Relaxed surfaces of FeCo5 (P-3m1)

Miller indices refer to the conventional cell with roughly a = 4.0 Å, c = 4.9 Å. A slab's termination, or an adsorbate's site, needn't be the most stable one. Unless it was free, the lattice is the bulk crystal's, which may come from another functional.

A (10-12) slab (30 Co and 6 Fe atoms, net moment 74.8 μB), relaxed in r2SCAN:
36
Lattice="3.9715 0 0 0 8.433 0 0 0 24.1296" pbc="T T F"
Fe 0 2.823 7.05
Co 0 0.03 7.139
Co 1.986 1.388 7.143
Co 1.986 7.059 7.134
Co 1.986 4.252 7.167
Co 0 5.652 7.173
Fe 1.986 0.017 9.065
Co 0 1.442 9.069
Co 1.986 2.843 9.058
Co 0 4.216 9.067
Co 1.986 5.645 9.051
Co 0 7.054 9.097
Co 0 0.042 11.095
Co 1.986 1.437 11.068
Co 0 2.82 11.055
Co 1.986 4.237 11.063
Fe 0 5.636 11.068
Co 1.986 7.046 11.067
Co 1.986 0.006 13.035
Co 0 1.436 13.063
Fe 1.986 2.845 13.062
Co 0 4.244 13.066
Co 1.986 5.661 13.074
Co 0 7.044 13.062
Co 1.986 1.428 15.032
Fe 0 0.032 15.065
Co 0 2.837 15.078
Co 1.986 4.266 15.062
Co 0 5.638 15.071
Co 1.986 7.04 15.06
Co 1.986 0.019 16.99
Co 0 1.423 16.995
Co 1.986 2.829 16.957
Co 0 4.229 16.962
Co 0 7.093 16.986
Fe 1.986 5.659 17.08

A (10-11) slab (40 Co and 8 Fe atoms, net moment 99.9 μB), relaxed in r2SCAN with the first 18 atoms held:
48
Lattice="3.9715 0 0 0 11.9375 0 0 0 25.3839" pbc="T T F"
Co 0 1.316 10.803
Co 1.986 7.284 10.803
Co 1.986 0.011 11.286
Co 0 5.98 11.286
Co 1.986 4.676 11.77
Co 0 10.645 11.77
Co 0 3.325 12.22
Co 1.986 9.294 12.22
Fe 1.986 2.005 12.692
Fe 0 7.974 12.692
Co 0 0.684 13.164
Co 1.986 6.653 13.164
Co 0 5.302 13.614
Co 1.986 11.271 13.614
Co 1.986 3.998 14.097
Co 0 9.967 14.097
Co 0 2.694 14.581
Co 1.986 8.663 14.581
Fe 0 11.896 7.207
Co 0 4.581 7.692
Co 1.986 10.54 7.654
Co 1.986 3.303 8.129
Co 0 9.282 8.079
Co 0 2.018 8.503
Co 1.986 7.994 8.526
Co 1.986 0.703 8.756
Co 0 6.655 8.936
Co 1.986 5.358 9.301
Co 0 11.293 9.428
Fe 0 4 9.906
Fe 1.986 9.937 9.898
Co 1.986 2.64 10.378
Co 0 8.63 10.369
Co 1.986 1.348 15.015
Co 0 7.338 15.006
Fe 0 0.041 15.486
Fe 1.986 5.979 15.478
Co 1.986 10.623 15.956
Co 0 4.62 16.083
Co 1.986 3.323 16.448
Co 0 9.275 16.628
Co 0 1.985 16.858
Co 1.986 7.96 16.881
Co 1.986 0.696 17.304
Co 0 6.676 17.255
Co 1.986 5.397 17.692
Co 0 11.376 17.73
Fe 1.986 10.02 18.176

A (10-13) slab (70 Co and 14 Fe atoms, net moment 174.4 μB), relaxed in r2SCAN:
84
Lattice="7.9431 0 0 1.9858 11.4133 0 0 0 24.4303" pbc="T T F"
Co 7.944 1.094 7.216
Co 1.982 2.524 7.452
Co 5.962 2.522 7.455
Co 7.944 3.818 7.648
Co 3.972 3.85 7.631
Fe 1.981 5.244 7.789
Fe 5.963 5.243 7.797
Co 3.967 6.607 8.14
Co 7.946 6.596 8.152
Co 1.986 7.98 8.375
Co 5.955 7.973 8.392
Co 3.96 9.352 8.579
Co 7.954 9.352 8.592
Co 1.986 10.716 8.76
Co 5.956 10.727 8.839
Co 1.979 0.645 8.975
Co 5.964 0.642 8.982
Fe 3.972 2.03 9.149
Fe 7.943 2.083 9.272
Co 1.999 3.496 9.527
Co 5.944 3.493 9.529
Co 3.971 4.881 9.759
Co 7.945 4.88 9.785
Co 1.984 6.24 10.001
Co 5.96 6.231 10.007
Co 3.977 7.637 10.235
Co 7.938 7.636 10.241
Co 1.984 9.011 10.514
Co 5.959 9.013 10.517
Fe 3.974 10.392 10.73
Fe 7.941 10.395 10.747
Co 3.971 0.377 10.983
Co 7.943 0.359 10.999
Co 1.987 1.749 11.222
Co 5.957 1.746 11.229
Co 3.972 3.117 11.449
Co 7.943 3.128 11.485
Co 1.989 4.498 11.708
Co 5.954 4.492 11.705
Co 3.972 5.896 11.96
Co 7.943 5.898 11.973
Fe 1.986 7.279 12.215
Fe 5.957 7.279 12.215
Co 3.972 8.661 12.457
Co 7.943 8.663 12.47
Co 1.983 10.06 12.722
Co 5.961 10.067 12.726
Co 1.986 0.018 12.945
Co 5.957 0.028 12.981
Co 3.972 1.399 13.201
Co 7.942 1.396 13.209
Co 1.985 2.786 13.432
Co 5.958 2.769 13.448
Fe 3.973 4.164 13.683
Fe 7.941 4.167 13.701
Co 1.987 5.548 13.916
Co 5.956 5.545 13.913
Co 3.976 6.923 14.189
Co 7.938 6.922 14.195
Co 1.987 8.319 14.429
Co 5.955 8.327 14.423
Co 3.97 9.678 14.645
Co 7.944 9.678 14.672
Co 1.972 11.062 14.903
Co 5.971 11.065 14.901
Fe 1.986 1.062 15.158
Fe 5.957 1.115 15.282
Co 3.964 2.503 15.448
Co 7.95 2.5 15.455
Co 5.958 3.832 15.591
Co 1.985 3.843 15.67
Co 3.961 5.206 15.838
Co 7.954 5.207 15.851
Co 5.96 6.586 16.038
Co 1.985 6.579 16.055
Co 3.968 7.963 16.279
Co 7.948 7.951 16.29
Fe 1.991 9.315 16.641
Fe 5.951 9.316 16.633
Co 3.971 10.741 16.782
Co 7.943 10.709 16.8
Co 3.967 0.624 16.975
Co 7.947 0.622 16.979
Co 1.985 2.051 17.215
